Relaxed surfaces of LuBiO4 (P2/c)

Miller indices refer to the conventional cell with roughly a = 5.2 Å, b = 5.6 Å, c = 5.4 Å, beta = 95.0°. A slab's termination, or an adsorbate's site, needn't be the most stable one. Unless it was free, the lattice is the bulk crystal's, which may come from another functional.

A (11-1) slab (8 Bi, 8 Lu and 32 O atoms), relaxed in r2SCAN:
48
Lattice="7.331 0 0 -3.5064 6.6252 0 0 0 29.1835" pbc="T T F"
O 2.717 3.682 8.403
O 4.085 3.599 8.705
O 2.965 0.823 9.184
O 6.314 0.575 9.337
Bi -0.666 5.136 9.43
Bi 4.701 1.772 9.897
Lu 0.975 1.495 10.039
Lu 2.936 5.089 10.111
O -2.38 5.935 10.324
O -0.842 3.071 10.423
O 0.891 5.571 10.731
O 2.526 2.938 10.931
O 4.663 1.531 11.964
O 0.638 1.355 12.147
O 3.041 5.259 12.32
O -1.058 5.047 12.686
Lu 0.941 6.021 12.947
Bi 2.75 2.744 12.97
Lu -0.968 2.831 12.992
Bi -2.661 6.189 13.157
O 1.053 3.761 13.446
O 2.703 0.843 13.833
O 4.388 3.451 13.91
O 6.174 0.71 13.997
O -2.667 5.942 15.186
O -0.882 3.2 15.274
O 0.804 5.809 15.351
O 2.453 2.89 15.738
Bi 6.167 0.463 16.027
Lu 2.566 0.631 16.237
Lu 4.475 3.82 16.191
Bi 0.756 3.907 16.213
O 4.565 1.605 16.498
O 0.465 1.392 16.863
O 2.868 5.296 17.037
O -1.156 5.121 17.219
O 0.981 3.714 18.253
O 2.616 1.08 18.452
O 4.348 3.58 18.761
O 5.887 0.716 18.86
Lu 0.571 1.563 19.073
Lu 2.531 5.156 19.145
Bi -1.194 4.879 19.287
Bi 4.172 1.515 19.754
O -2.807 6.076 19.847
O 0.541 5.829 20
O -0.579 3.052 20.478
O 0.789 2.969 20.781

A (11-1) slab (8 Bi, 8 Lu and 32 O atoms), relaxed in r2SCAN:
48
Lattice="7.331 0 0 -3.5064 6.6252 0 0 0 26.6355" pbc="T T F"
O 0.831 3.836 7.552
O 2.932 1.025 7.749
O 4.647 3.615 7.868
O 6.298 0.629 8.088
Bi -0.759 4.736 8.545
Lu 0.963 1.673 8.638
Bi 4.609 1.677 8.639
Lu 2.835 5.015 8.686
O -2.393 5.989 8.802
O 0.812 5.783 9.452
O -0.724 2.961 9.59
O 2.548 2.99 9.635
O 4.588 1.561 10.722
O 3.004 5.416 10.845
O 0.797 1.342 10.895
O -1.084 5.059 11.305
Bi 2.71 2.661 11.664
Lu 0.94 6.043 11.692
Lu -0.963 2.808 11.78
Bi -2.707 6.144 11.85
O 1.079 3.795 12.151
O 2.774 0.832 12.618
O 4.326 3.561 12.558
O 6.17 0.687 12.735
O -2.663 5.965 13.9
O 0.732 5.819 14.018
O -0.819 3.091 14.077
O 2.427 2.856 14.484
Bi 6.214 0.507 14.785
Lu 2.567 0.608 14.944
Lu 4.47 3.843 14.856
Bi 0.797 3.99 14.972
O 4.591 1.592 15.331
O 2.71 5.309 15.741
O 0.503 1.235 15.79
O -1.082 5.091 15.913
O 0.958 3.661 17.001
O 4.23 3.69 17.046
O 2.694 0.868 17.184
O 5.899 0.662 17.833
Lu 0.671 1.636 17.95
Bi -1.103 4.974 17.996
Lu 2.544 4.978 17.998
Bi 4.266 1.915 18.09
O -2.791 6.023 18.547
O -1.141 3.036 18.768
O 0.574 5.627 18.887
O 2.676 2.815 19.084

A (111) slab (8 Bi, 8 Lu and 32 O atoms), relaxed in r2SCAN:
48
Lattice="7.4959 0 0 3.7562 6.6642 0 0 0 28.8897" pbc="T T F"
O 8.282 2.565 8.135
O 0.935 1.341 8.819
O 4.635 1.277 9.273
O 10.173 5.036 9.391
Lu 6.569 0.474 9.915
Bi 4.451 3.937 9.873
Bi 2.826 0.625 10.039
Lu 8.512 3.735 9.966
O 7.572 5.537 10.565
O 4.817 6.284 10.612
O 2.719 2.617 10.657
O 6.805 2.547 10.879
O 4.483 4.016 11.934
O 6.288 0.007 12.023
O 3.008 0.6 12.341
O 8.677 3.96 12.353
Bi 8.303 5.946 12.809
Bi 6.726 2.816 12.93
Lu 4.666 6.022 12.894
Lu 2.978 2.791 13.013
O 8.259 1.545 13.427
O 6.482 4.781 13.595
O 5.021 2.034 13.702
O 3.211 4.821 14.076
O 8.368 6.233 14.814
O 2.802 2.356 15.188
O 5.097 6.273 15.295
O 7.059 2.844 15.462
Lu 4.845 1.599 15.876
Bi 1.097 1.573 15.96
Lu 6.913 5.032 15.996
Bi 3.277 5.108 16.081
O 6.641 0.43 16.536
O 4.815 3.79 16.549
O 9.031 4.383 16.866
O 3.34 0.374 16.956
O 8.514 1.843 18.011
O 5.104 1.773 18.232
O 6.762 4.77 18.277
O 4.007 5.517 18.325
Lu 6.807 0.654 18.924
Bi 4.996 3.765 18.851
Bi 3.372 0.453 19.017
Lu 8.749 3.916 18.975
O 8.902 6.018 19.498
O 3.188 3.113 19.617
O 6.888 3.049 20.071
O 7.037 1.825 20.755

A (101) slab (6 Bi, 6 Lu and 24 O atoms), relaxed in r2SCAN with the first 14 atoms held:
36
Lattice="5.4038 0 0 0.2153 7.4928 0 0 0 26.4941" pbc="T T F"
O 2.443 0.671 11.389
O 5.382 4.475 11.363
Bi 4.16 2.839 11.616
Lu 4.268 6.549 11.581
O 2.68 4.834 11.706
O 5.145 1.064 11.764
O 0.474 6.429 13.203
O 2.939 2.659 13.262
Lu 1.351 0.944 13.387
Bi 1.459 4.654 13.352
O 0.237 3.017 13.605
O 3.176 6.821 13.579
O 5.167 0.896 15.105
O 2.443 4.584 15.131
O 0.494 0.691 7.649
Bi 4.653 6.499 7.826
O 0.283 4.471 7.926
O 3.246 1.007 8.127
Lu 4.773 2.549 8.147
Bi 1.699 0.583 9.434
O 3.052 6.173 9.378
O 0.765 2.436 9.699
O 3.406 3.17 9.727
Lu 1.539 4.53 9.745
O 0.356 6.606 9.759
Lu 4.044 2.953 15.323
O 2.475 1.289 15.419
O 5.036 5 15.442
Bi 4.056 6.819 15.454
O 0.205 2.897 16.904
Lu 1.21 4.847 16.902
O 2.648 6.58 16.949
Bi 1.151 1.008 17.018
O 5.472 6.858 17.313
O 2.854 3.329 17.449
O 2.705 2.169 18.16
